Relaxed structures from a DFT study of N on O's site in amorphous InGaZnO4 of low density (5.24 g/cm³)

They can include metastable forms and reference structures, such as a clean host or a free molecule. Learned potentials proposed many of the starting structures, and made any amorphous part.

A periodic cell (Ga24In24NO95Zn24, charge +1), relaxed in r2SCAN:
168
Lattice="13.4899 0 0 0 13.4899 0 0 0 13.4899" pbc="T T T"
Ga 0.208 4.16 0.01
O 11.668 8.286 0.042
In 4.972 2.851 0.058
O 10.112 11.253 0.306
O 5.657 0.779 0.427
Zn 8.217 12.165 0.535
O 9.458 2.687 0.628
O 7.218 10.514 0.641
O 3.06 2.176 0.752
In 7.611 1.737 0.855
Ga 7.692 7.428 0.927
O 7.967 5.617 1.044
O 0.571 9.154 1.354
In 3.88 0.234 1.488
O 8.812 0.175 1.515
O 2.601 6.604 1.515
O 10.812 4.839 1.603
Zn 0.748 6.124 1.649
Ga 12.414 8.451 1.738
Zn 10.767 0.454 1.804
O 6.248 3.119 1.752
O 0.672 4.088 1.77
O 3.274 10.422 1.793
Zn 2.382 8.665 1.951
Ga 10.406 11.001 2.175
Ga 10.072 3.272 2.274
Ga 7.35 10.084 2.386
O 7.668 8.196 2.587
In 1.862 2.703 2.697
O 5.564 6.283 2.715
O 12.8 6.894 2.655
O 11.137 9.374 2.657
O 11.338 2.066 2.755
In 7.041 4.726 2.802
O 11.386 12.37 2.835
O 2.489 0.737 2.949
Ga 11.396 5.777 3.059
O 8.88 10.645 3.136
O 5.752 9.878 3.24
In 3.577 5.847 3.267
Ga 4.177 10.889 3.319
O 4.589 12.704 3.267
O 8.646 3.412 3.351
Ga 5.596 8.001 3.441
O 3.623 8.013 3.485
O 3.363 3.812 3.583
Zn 9.559 8.636 3.645
O 0.521 2.218 4.248
O 10.309 6.839 4.163
Ga 12.233 2.692 4.26
O 11.913 4.527 4.343
Ga 3.594 0.386 4.376
Zn 11.974 11.856 4.532
O 7.349 5.31 4.808
O 3.337 10.49 4.878
Zn 8.674 3.74 5.196
O 4.412 1.765 5.25
O 5.68 7.982 5.318
Zn 3.442 8.62 5.339
O 3.818 5.601 5.396
Ga 3.881 3.568 5.466
Zn 8.802 6.518 5.511
O 8.728 8.819 5.516
O 0.103 12.255 5.518
O 11.812 1.506 5.624
In 0.428 0.796 5.784
Zn 2.057 11.526 5.846
O 11.422 10.644 5.918
O 2.681 13.374 5.919
In 11.684 5.992 6.037
O 9.863 4.968 6.226
In 5.745 5.9 6.199
Ga 7.069 8.643 6.367
Ga 10.245 9.397 6.548
O 2.401 3.675 6.597
O 5.488 3.853 6.556
Zn 2.05 5.692 6.642
O 8.744 2.585 6.738
O 2.557 7.715 6.707
O 0.058 5.852 6.782
Zn 10.434 1.453 6.911
Zn 4.182 0.764 6.982
O 7.472 6.902 7.036
O 10.986 7.781 7.012
Zn 13.044 10.997 7.077
O 1.422 10.5 7.318
O 6.059 0.47 7.409
In 6.787 2.546 7.468
O 0.639 1.468 7.678
O 6.446 9.595 7.769
Ga 9.757 4.184 7.909
Ga 1.773 8.833 7.909
Ga 2.017 2.66 8.062
O 9.602 10.151 8.11
O 10.039 0.128 8.249
Zn 10.519 11.829 8.417
O 3.59 1.788 8.537
O 10.97 2.796 8.486
O 5.178 6.593 8.518
Zn 13.439 6.426 8.59
O 8.067 4.44 8.691
O 10.867 5.533 8.66
O 2.11 5.752 8.708
O 0.236 8.341 8.763
O 12.289 11.223 8.83
Zn 10.55 7.455 8.883
Zn 12.941 2.219 9.013
Zn 5.082 8.922 8.978
Ga 6.59 13.237 8.982
In 7.2 6.388 9.107
Ga 3.535 6.686 9.305
O 3.173 8.602 9.337
In 7.981 9.669 9.318
O 7.626 11.849 9.467
N 6.438 2.333 9.589
O 1.118 3.161 9.582
O 8.764 7.645 9.628
O 7.541 1.234 9.734
In 10.218 1.282 9.971
Ga 4.663 1.646 10.007
In 12.717 9.694 10.087
O 5.132 13.336 10.196
Zn 11.287 4.603 10.258
O 13.055 5.638 10.382
O 6.372 8.689 10.382
O 12.22 1.288 10.557
In 1.519 4.899 10.6
In 7.805 3.528 10.67
O 11.164 8.329 10.664
O 9.847 3.159 11.042
O 7.5 5.62 11.136
O 3.038 6.406 11.132
Ga 8.451 12.119 11.086
O 10.109 12.893 11.131
Zn 2.228 8.375 11.169
Zn 9.069 6.886 11.424
O 8.634 10.283 11.371
O 0.373 8.581 11.515
O 3.979 2.134 11.641
O 10.605 5.751 11.848
In 12.421 7.024 11.948
O 12.083 10.763 12.012
O 5.21 10.821 12.163
In 5.436 12.9 12.224
Ga 12.633 1.438 12.307
In 6.706 9.357 12.343
O 1.595 10.964 12.3
O 0.971 0.999 12.419
O 1.647 3.846 12.387
Zn 1.55 12.754 12.437
O 7.514 12.97 12.371
Ga 2.359 2.188 12.496
In 10.294 9.438 12.462
Ga 11.18 12.279 12.539
O 6.953 3.152 12.596
O 12.305 3.163 12.868
O 3.116 8.585 12.888
In 10.391 4.106 13.035
In 6.636 5.276 12.976
O 8.637 8.098 12.953
Zn 0.216 9.828 13.054
O 4.654 4.884 13.216
In 3.817 6.723 13.224
In 3.461 10.594 13.23
O 3.449 12.798 13.177
O 0.052 5.954 13.305
O 11.815 0.228 13.443
O 6.041 7.496 13.405

A periodic cell (Ga24In24NO95Zn24, charge +1), relaxed in HSE06:
168
Lattice="13.4899 0 0 0 13.4899 0 0 0 13.4899" pbc="T T T"
In 4.982 2.877 0.04
O 11.667 8.294 0.037
O 10.119 11.258 0.321
O 5.662 0.802 0.411
Zn 8.223 12.177 0.532
O 9.433 2.705 0.619
O 3.083 2.201 0.737
O 7.252 10.505 0.653
In 7.601 1.752 0.882
Ga 7.699 7.442 0.912
O 7.945 5.629 1.024
O 0.554 9.16 1.361
O 8.803 0.195 1.517
In 3.902 0.272 1.48
O 2.602 6.602 1.52
O 10.804 4.829 1.606
Zn 0.748 6.106 1.631
O 0.681 4.07 1.747
Ga 12.406 8.443 1.736
Zn 10.768 0.436 1.824
O 6.239 3.125 1.751
O 3.267 10.417 1.808
Zn 2.364 8.67 1.965
Ga 10.401 10.991 2.186
Ga 10.065 3.263 2.263
Ga 7.363 10.077 2.393
O 12.801 6.882 2.637
O 7.702 8.199 2.572
O 11.123 9.359 2.649
In 1.856 2.712 2.706
O 5.57 6.289 2.729
O 11.321 2.062 2.762
In 7.053 4.731 2.769
O 11.387 12.35 2.847
O 2.52 0.77 2.934
Ga 11.412 5.758 3.054
O 8.877 10.658 3.149
O 5.749 9.87 3.212
O 4.585 12.714 3.249
O 8.636 3.402 3.331
In 3.588 5.846 3.258
Ga 4.184 10.898 3.315
Ga 5.575 8.007 3.441
O 3.615 8 3.49
O 3.331 3.832 3.593
Zn 9.558 8.611 3.639
O 0.511 2.191 4.236
O 10.345 6.82 4.171
Ga 12.228 2.679 4.258
O 11.928 4.515 4.339
Ga 3.606 0.399 4.367
Zn 11.984 11.834 4.545
O 7.38 5.31 4.763
O 3.349 10.492 4.871
Zn 8.673 3.725 5.181
O 4.406 1.777 5.251
O 5.701 7.978 5.304
Zn 3.421 8.623 5.334
O 3.852 5.602 5.38
Ga 3.885 3.579 5.468
Zn 8.826 6.506 5.512
O 8.738 8.787 5.523
O 0.107 12.259 5.529
O 11.809 1.5 5.625
In 0.411 0.79 5.78
O 11.431 10.622 5.933
Zn 2.076 11.529 5.855
O 2.698 13.371 5.899
In 11.683 5.984 6.021
In 5.787 5.877 6.106
O 9.875 4.945 6.223
Ga 7.076 8.623 6.369
O 5.515 3.857 6.541
O 2.42 3.7 6.607
Ga 10.248 9.381 6.554
O 8.72 2.57 6.721
Zn 2.044 5.706 6.661
O 2.535 7.722 6.703
O 0.038 5.854 6.784
Zn 10.412 1.442 6.907
Zn 4.179 0.756 6.98
O 7.448 6.864 7.017
O 10.975 7.759 7.01
Zn 13.064 10.985 7.091
O 1.445 10.498 7.324
O 6.054 0.466 7.419
In 6.78 2.536 7.473
O 0.662 1.471 7.656
O 6.463 9.568 7.768
Ga 9.757 4.165 7.905
Ga 1.784 8.835 7.928
Ga 2.027 2.668 8.053
O 9.591 10.138 8.104
O 10.06 0.12 8.263
Zn 10.522 11.812 8.4
O 3.596 1.797 8.534
O 10.964 2.782 8.477
Zn 13.441 6.448 8.586
O 5.19 6.651 8.628
O 8.066 4.412 8.686
O 10.826 5.521 8.676
O 2.117 5.767 8.727
O 0.232 8.36 8.763
O 12.288 11.202 8.837
Zn 10.516 7.441 8.878
Zn 12.957 2.198 9
Zn 5.104 8.88 8.995
Ga 6.576 13.228 8.991
In 7.213 6.338 9.076
In 7.976 9.68 9.325
Ga 3.529 6.691 9.357
O 3.162 8.6 9.354
O 7.63 11.855 9.468
N 6.458 2.309 9.589
O 1.111 3.183 9.55
O 8.724 7.64 9.611
O 7.513 1.222 9.74
In 10.241 1.28 9.969
Ga 4.67 1.653 10.003
In 12.694 9.679 10.091
O 5.123 13.341 10.209
Zn 11.273 4.621 10.27
O 13.047 5.654 10.381
O 6.377 8.801 10.419
O 12.231 1.295 10.559
In 1.496 4.902 10.59
In 7.798 3.519 10.675
O 11.149 8.316 10.667
O 9.831 3.143 11.035
O 7.5 5.61 11.116
Ga 8.457 12.125 11.083
O 3 6.402 11.162
Zn 2.216 8.395 11.188
O 10.098 12.924 11.158
Zn 9.06 6.891 11.412
O 8.665 10.299 11.371
O 0.352 8.586 11.516
O 3.98 2.164 11.626
O 10.596 5.741 11.862
In 12.41 7.026 11.954
O 12.063 10.763 12.009
O 5.204 10.841 12.24
In 5.431 12.902 12.23
Ga 12.646 1.428 12.308
O 1.6 10.969 12.329
O 0.986 1.009 12.41
O 1.622 3.84 12.361
In 6.709 9.392 12.366
Zn 1.577 12.764 12.447
O 7.499 12.944 12.367
Ga 2.37 2.202 12.494
In 10.294 9.444 12.467
Ga 11.173 12.28 12.545
O 6.942 3.186 12.596
O 12.296 3.148 12.871
In 6.63 5.31 12.948
O 8.65 8.102 12.943
O 3.127 8.591 12.894
In 10.393 4.092 13.03
Zn 0.202 9.837 13.053
O 4.663 4.911 13.221
In 3.802 6.729 13.227
O 3.458 12.809 13.2
O 0.025 5.938 13.299
In 3.449 10.599 13.258
O 11.838 0.215 13.441
O 6.053 7.511 13.396
Ga 0.198 4.149 13.486

A periodic cell (Ga24In24NO95Zn24, net moment 1 μB), relaxed in r2SCAN:
168
Lattice="13.4899 0 0 0 13.4899 0 0 0 13.4899" pbc="T T T"
In 4.918 2.811 0.087
Ga 0.133 4.15 0.065
O 11.641 8.281 0.07
O 10.101 11.221 0.331
O 5.613 0.75 0.497
O 9.417 2.68 0.625
Zn 8.218 12.155 0.56
O 7.196 10.518 0.663
O 3.007 2.158 0.826
In 7.587 1.703 0.855
Ga 7.632 7.383 0.895
O 7.932 5.575 0.996
O 0.576 9.135 1.354
In 3.833 0.191 1.537
O 2.61 6.58 1.512
O 8.793 0.16 1.563
O 10.787 4.842 1.6
Zn 0.758 6.115 1.665
Ga 12.42 8.436 1.748
Zn 10.748 0.438 1.823
O 6.227 3.098 1.753
O 0.657 4.082 1.813
O 3.274 10.422 1.799
Zn 2.398 8.65 1.924
Ga 10.41 10.975 2.19
Ga 10.065 3.261 2.254
Ga 7.341 10.045 2.39
O 7.621 8.153 2.563
O 11.351 2.07 2.717
In 1.853 2.68 2.727
O 5.547 6.252 2.716
O 12.808 6.883 2.673
O 11.174 9.372 2.696
In 7.036 4.701 2.778
O 11.357 12.358 2.867
O 2.459 0.699 3.009
Ga 11.398 5.762 3.052
O 8.884 10.572 3.144
O 8.642 3.393 3.338
In 3.563 5.821 3.27
O 5.747 9.861 3.257
Ga 4.167 10.861 3.342
O 4.571 12.677 3.311
Ga 5.596 7.977 3.433
O 3.623 7.997 3.479
O 3.369 3.781 3.599
Zn 9.572 8.618 3.65
Ga 12.228 2.68 4.239
O 10.319 6.834 4.155
O 0.518 2.214 4.274
O 11.92 4.517 4.337
Ga 3.571 0.347 4.434
Zn 11.949 11.832 4.561
O 7.374 5.321 4.763
O 3.321 10.45 4.893
Zn 8.666 3.722 5.183
O 4.397 1.728 5.293
O 5.683 7.958 5.311
Zn 3.411 8.578 5.339
O 3.788 5.594 5.394
O 11.78 1.452 5.548
Ga 3.886 3.542 5.478
Zn 8.812 6.506 5.508
O 8.719 8.772 5.526
O 0.095 12.209 5.529
In 0.381 0.754 5.778
O 11.402 10.611 5.941
Zn 2.075 11.5 5.9
In 11.693 5.979 6.035
O 2.687 13.334 5.98
In 5.749 5.885 6.124
O 9.874 4.962 6.211
Ga 7.063 8.6 6.388
O 5.523 3.857 6.468
O 2.433 3.65 6.645
Ga 10.226 9.361 6.565
O 8.757 2.581 6.712
Zn 2.051 5.659 6.686
O 2.546 7.677 6.72
O 0.053 5.814 6.808
Zn 10.42 1.425 6.861
Zn 4.256 0.781 7.048
O 7.45 6.847 7.036
O 10.975 7.753 7.028
Zn 13.048 10.949 7.085
O 1.42 10.44 7.334
O 6.141 0.655 7.558
O 0.527 1.481 7.649
In 6.83 2.696 7.595
O 6.429 9.56 7.77
Ga 9.793 4.14 7.881
Ga 1.764 8.774 7.943
Ga 1.949 2.594 8.055
O 9.572 10.106 8.126
O 10.215 0.059 8.163
O 10.975 2.762 8.445
Zn 10.54 11.761 8.383
O 3.383 1.56 8.594
Zn 13.378 6.372 8.619
O 5.18 6.62 8.595
O 8.098 4.36 8.654
O 10.866 5.521 8.665
O 2.108 5.716 8.751
O 0.218 8.283 8.781
O 12.304 11.156 8.838
Zn 10.493 7.436 8.9
Zn 12.872 2.238 9.023
Zn 5.077 8.841 8.977
Ga 6.831 0.044 9.132
In 7.208 6.263 9.097
In 7.931 9.705 9.338
Ga 3.529 6.638 9.368
O 3.149 8.556 9.371
O 7.624 11.932 9.501
N 5.889 2.99 9.553
O 1.074 3.142 9.58
O 8.694 7.627 9.628
O 8.06 1.345 9.735
In 10.183 1.225 9.915
Ga 4.503 1.81 10.02
In 12.715 9.647 10.104
O 5.353 0.166 10.304
Zn 11.204 4.606 10.296
O 13.017 5.608 10.418
O 6.332 8.781 10.418
O 12.167 1.297 10.581
In 7.752 3.294 10.627
In 1.479 4.86 10.628
O 11.136 8.32 10.672
O 9.868 3.233 11.05
O 7.537 5.51 11.112
Ga 8.463 12.136 11.117
O 10.148 12.831 11.139
O 3.012 6.373 11.187
Zn 2.22 8.344 11.209
Zn 9.007 6.864 11.426
O 8.614 10.289 11.393
O 0.362 8.546 11.542
O 3.86 2.087 11.727
O 10.575 5.803 11.895
In 12.39 7.008 11.977
O 12.09 10.726 12.045
O 5.201 10.889 12.185
Ga 12.551 1.432 12.335
O 1.583 10.953 12.299
In 5.43 12.964 12.254
O 1.563 3.823 12.428
In 6.684 9.394 12.364
O 7.529 12.99 12.416
O 0.887 0.974 12.49
In 10.268 9.413 12.464
Zn 1.505 12.743 12.466
Ga 2.265 2.166 12.587
O 6.909 3.027 12.594
Ga 11.18 12.242 12.559
O 12.24 3.141 12.944
In 6.64 5.161 12.911
O 3.122 8.584 12.923
In 10.322 4.107 13.011
O 8.595 8.093 12.954
Zn 0.203 9.817 13.062
O 4.656 4.85 13.227
In 3.858 6.715 13.239
In 3.452 10.609 13.23
O 3.403 12.808 13.201
O 0.007 5.945 13.349
O 6.003 7.484 13.376
O 11.774 0.198 13.478

A periodic cell (Ga24In24NO95Zn24, net moment 1 μB), relaxed in HSE06:
168
Lattice="13.4899 0 0 0 13.4899 0 0 0 13.4899" pbc="T T T"
In 4.922 2.828 0.069
Ga 0.125 4.136 0.052
O 11.633 8.281 0.066
O 10.108 11.223 0.346
O 5.615 0.769 0.482
O 9.392 2.703 0.614
Zn 8.227 12.168 0.558
O 7.228 10.516 0.675
O 3.02 2.176 0.813
In 7.577 1.719 0.869
Ga 7.62 7.395 0.879
O 7.905 5.589 0.979
O 0.56 9.14 1.356
In 3.851 0.219 1.53
O 2.614 6.574 1.515
O 8.785 0.183 1.56
O 10.776 4.836 1.605
Zn 0.759 6.096 1.643
O 6.218 3.104 1.745
Ga 12.414 8.428 1.744
Zn 10.753 0.422 1.837
O 0.668 4.062 1.79
O 3.265 10.424 1.809
Zn 2.385 8.655 1.924
Ga 10.055 3.255 2.24
Ga 10.408 10.961 2.199
Ga 7.347 10.043 2.398
O 7.621 8.154 2.548
O 11.332 2.068 2.72
In 1.853 2.685 2.731
In 7.049 4.702 2.746
O 5.554 6.247 2.739
O 12.81 6.873 2.654
O 11.166 9.358 2.69
O 11.355 12.337 2.881
O 2.495 0.729 3
Ga 11.41 5.751 3.048
O 5.742 9.862 3.234
O 8.885 10.567 3.155
O 8.63 3.376 3.317
In 3.571 5.822 3.263
Ga 4.168 10.87 3.337
O 4.572 12.685 3.293
Ga 5.589 7.984 3.423
O 3.624 7.987 3.474
O 3.338 3.799 3.61
Zn 9.573 8.602 3.652
Ga 12.222 2.675 4.23
O 10.349 6.824 4.164
O 0.504 2.184 4.254
O 11.933 4.511 4.333
Ga 3.593 0.359 4.428
Zn 11.962 11.805 4.571
O 7.416 5.323 4.716
O 3.325 10.447 4.882
Zn 8.672 3.709 5.163
O 4.396 1.742 5.298
O 5.707 7.955 5.29
Zn 3.398 8.575 5.328
O 3.817 5.601 5.378
O 11.77 1.463 5.548
Ga 3.886 3.552 5.48
Zn 8.837 6.5 5.519
O 8.726 8.743 5.541
O 0.1 12.22 5.541
In 0.346 0.756 5.772
Zn 2.102 11.502 5.915
In 5.794 5.864 6.01
In 11.693 5.971 6.026
O 11.416 10.587 5.956
O 2.735 13.319 5.97
O 9.886 4.942 6.208
O 5.546 3.867 6.445
Ga 7.065 8.579 6.395
Ga 10.23 9.347 6.574
O 8.732 2.571 6.696
O 2.448 3.674 6.655
Zn 2.051 5.676 6.706
O 2.533 7.69 6.721
O 0.038 5.823 6.809
Zn 10.393 1.416 6.856
Zn 4.257 0.759 7.049
O 7.415 6.811 7.024
O 10.962 7.731 7.027
Zn 13.071 10.941 7.1
O 1.443 10.444 7.346
O 6.145 0.658 7.575
O 0.548 1.481 7.627
In 6.819 2.694 7.582
O 6.442 9.539 7.771
Ga 9.788 4.126 7.879
Ga 1.955 2.602 8.046
Ga 1.778 8.782 7.962
O 9.567 10.097 8.124
O 10.228 0.051 8.166
O 10.964 2.749 8.435
Zn 10.548 11.748 8.373
O 3.388 1.572 8.591
O 8.091 4.336 8.646
Zn 13.386 6.398 8.617
O 10.826 5.51 8.675
O 5.191 6.669 8.74
O 2.115 5.735 8.774
O 0.217 8.306 8.779
O 12.306 11.139 8.848
Zn 10.457 7.422 8.898
Zn 12.877 2.214 9.007
Zn 5.095 8.822 9.009
Ga 6.835 0.049 9.146
In 7.209 6.225 9.079
In 7.929 9.721 9.34
Ga 3.52 6.65 9.428
O 3.136 8.561 9.395
N 5.904 2.966 9.545
O 1.06 3.165 9.545
O 7.635 11.941 9.502
O 8.653 7.62 9.616
O 8.074 1.328 9.767
In 10.189 1.22 9.909
Ga 4.503 1.801 10.019
In 12.692 9.632 10.109
O 5.351 0.162 10.316
Zn 11.188 4.621 10.303
O 13.008 5.625 10.414
O 6.338 8.898 10.447
O 12.163 1.305 10.579
In 7.755 3.275 10.629
In 1.454 4.862 10.619
O 11.121 8.311 10.675
O 9.863 3.232 11.048
O 7.538 5.495 11.099
Ga 8.473 12.141 11.116
O 2.971 6.371 11.223
Zn 2.203 8.359 11.236
O 10.146 12.851 11.162
Zn 8.995 6.865 11.419
O 8.644 10.302 11.394
O 0.337 8.548 11.543
O 3.857 2.115 11.715
O 10.568 5.798 11.907
In 12.376 7.007 11.983
O 12.072 10.722 12.045
Ga 12.559 1.42 12.329
O 5.196 10.903 12.256
O 1.59 10.954 12.317
In 5.432 12.961 12.261
O 1.537 3.813 12.401
In 6.694 9.428 12.385
O 7.519 12.966 12.412
O 0.898 0.979 12.471
In 10.267 9.414 12.469
Zn 1.532 12.75 12.466
Ga 2.269 2.175 12.584
O 6.901 3.042 12.59
Ga 11.175 12.238 12.567
O 12.233 3.122 12.949
In 6.641 5.169 12.887
O 8.595 8.098 12.947
O 3.122 8.587 12.942
In 10.331 4.094 13
Zn 0.192 9.827 13.06
O 4.669 4.87 13.224
In 3.856 6.723 13.242
O 3.41 12.817 13.219
O 13.47 5.926 13.342
In 3.441 10.612 13.253
O 5.999 7.503 13.367
O 11.796 0.185 13.476

A periodic cell (Ga24In24NO95Zn24, charge -1), relaxed in r2SCAN:
168
Lattice="13.4899 0 0 0 13.4899 0 0 0 13.4899" pbc="T T T"
In 4.919 2.808 0.114
Ga 0.137 4.141 0.052
O 11.62 8.266 0.07
O 10.108 11.218 0.34
O 5.61 0.737 0.52
O 9.423 2.663 0.637
Zn 8.221 12.155 0.55
O 7.204 10.524 0.678
O 3.001 2.149 0.825
In 7.589 1.686 0.857
Ga 7.61 7.387 0.882
O 7.919 5.581 0.991
O 0.567 9.145 1.34
In 3.83 0.177 1.542
O 2.611 6.582 1.502
O 8.8 0.148 1.572
O 10.777 4.837 1.588
Zn 0.764 6.102 1.66
Ga 12.416 8.435 1.736
Zn 10.754 0.434 1.814
O 6.237 3.081 1.78
O 0.658 4.072 1.804
O 3.267 10.432 1.793
Zn 2.399 8.651 1.883
Ga 10.408 10.97 2.198
Ga 10.071 3.254 2.26
Ga 7.345 10.043 2.4
O 7.63 8.152 2.558
O 11.362 2.061 2.716
In 1.853 2.665 2.716
O 5.553 6.248 2.732
O 12.817 6.885 2.664
O 11.169 9.364 2.693
In 7.053 4.698 2.774
O 11.355 12.355 2.874
O 2.448 0.679 3.008
Ga 11.407 5.756 3.026
O 8.886 10.567 3.161
In 3.561 5.82 3.258
O 5.744 9.859 3.254
Ga 4.153 10.846 3.346
O 4.558 12.662 3.324
O 8.658 3.389 3.353
Ga 5.592 7.978 3.431
O 3.622 8.003 3.463
O 3.364 3.777 3.581
Zn 9.565 8.601 3.646
Ga 12.239 2.673 4.238
O 10.355 6.833 4.157
O 0.527 2.199 4.274
O 11.947 4.514 4.306
Ga 3.545 0.321 4.448
Zn 11.94 11.841 4.572
O 7.426 5.358 4.734
O 3.304 10.433 4.897
Zn 8.643 3.722 5.205
O 4.358 1.711 5.292
O 5.676 7.957 5.307
Zn 3.39 8.556 5.333
O 3.786 5.6 5.375
Ga 3.886 3.54 5.455
Zn 8.837 6.515 5.547
O 8.701 8.75 5.527
O 0.079 12.205 5.549
O 11.788 1.464 5.56
In 0.392 0.75 5.795
O 11.384 10.603 5.936
Zn 2.072 11.476 5.935
In 11.711 6.005 5.973
O 2.672 13.309 5.996
In 5.766 5.873 6.06
O 9.913 4.96 6.2
O 5.582 3.838 6.322
Ga 7.049 8.572 6.409
O 2.447 3.655 6.642
Ga 10.203 9.361 6.562
O 8.742 2.592 6.734
Zn 2.042 5.649 6.711
O 2.511 7.659 6.705
O 0.043 5.808 6.804
Zn 10.394 1.442 6.851
O 7.429 6.816 7.045
O 10.934 7.741 7.011
Zn 4.289 0.812 7.069
Zn 13.029 10.937 7.089
O 1.389 10.391 7.337
O 6.178 0.684 7.548
O 0.579 1.474 7.66
In 6.791 2.774 7.665
O 6.417 9.565 7.764
Ga 9.863 4.153 7.871
Ga 1.721 8.718 7.955
O 10.286 0.059 8.146
Ga 2.002 2.596 8.071
O 9.557 10.097 8.13
O 11.018 2.768 8.444
Zn 10.522 11.752 8.384
O 3.455 1.609 8.618
Zn 13.214 6.317 8.619
O 5.177 6.709 8.611
O 8.224 4.389 8.676
O 10.977 5.545 8.657
O 2.134 5.697 8.76
O 0.16 8.227 8.77
O 12.287 11.134 8.842
Zn 10.424 7.424 8.884
Zn 12.903 2.235 9.014
Zn 5.066 8.823 8.974
Ga 6.84 0.07 9.131
In 7.152 6.155 9.117
In 7.905 9.704 9.346
Ga 3.542 6.618 9.392
O 3.11 8.54 9.376
N 5.868 3.307 9.525
O 7.607 11.928 9.492
O 1.089 3.14 9.578
O 8.632 7.601 9.606
O 8.131 1.247 9.822
In 10.219 1.216 9.911
Ga 4.648 2.006 9.999
In 12.69 9.611 10.093
O 5.38 0.261 10.299
Zn 11.175 4.591 10.306
O 6.295 8.847 10.439
O 13.011 5.578 10.454
O 12.197 1.289 10.577
In 7.698 3.22 10.596
In 1.484 4.863 10.618
O 11.101 8.304 10.673
O 9.859 3.222 11.048
O 7.566 5.515 11.143
Ga 8.457 12.17 11.098
O 10.166 12.812 11.135
O 3.019 6.377 11.21
Zn 2.212 8.335 11.216
Zn 8.994 6.874 11.416
O 8.612 10.312 11.396
O 0.347 8.533 11.538
O 3.912 2.111 11.736
O 10.561 5.798 11.899
In 12.373 6.993 11.983
O 12.087 10.709 12.045
O 5.205 10.939 12.205
In 5.418 13.023 12.222
Ga 12.568 1.428 12.332
O 1.582 10.96 12.286
O 1.57 3.822 12.421
In 6.681 9.433 12.373
Zn 1.51 12.752 12.447
O 7.527 12.995 12.422
O 0.906 0.987 12.479
In 10.253 9.412 12.463
Ga 2.299 2.171 12.559
O 6.916 2.99 12.623
Ga 11.184 12.229 12.558
O 12.236 3.13 12.949
In 6.653 5.114 12.897
O 3.099 8.596 12.943
In 10.304 4.086 12.995
O 8.583 8.102 12.951
Zn 0.202 9.823 13.046
In 3.883 6.732 13.239
In 3.453 10.627 13.221
O 3.391 12.825 13.195
O 4.677 4.862 13.295
O 13.486 5.937 13.357
O 5.98 7.538 13.395
O 11.793 0.186 13.474
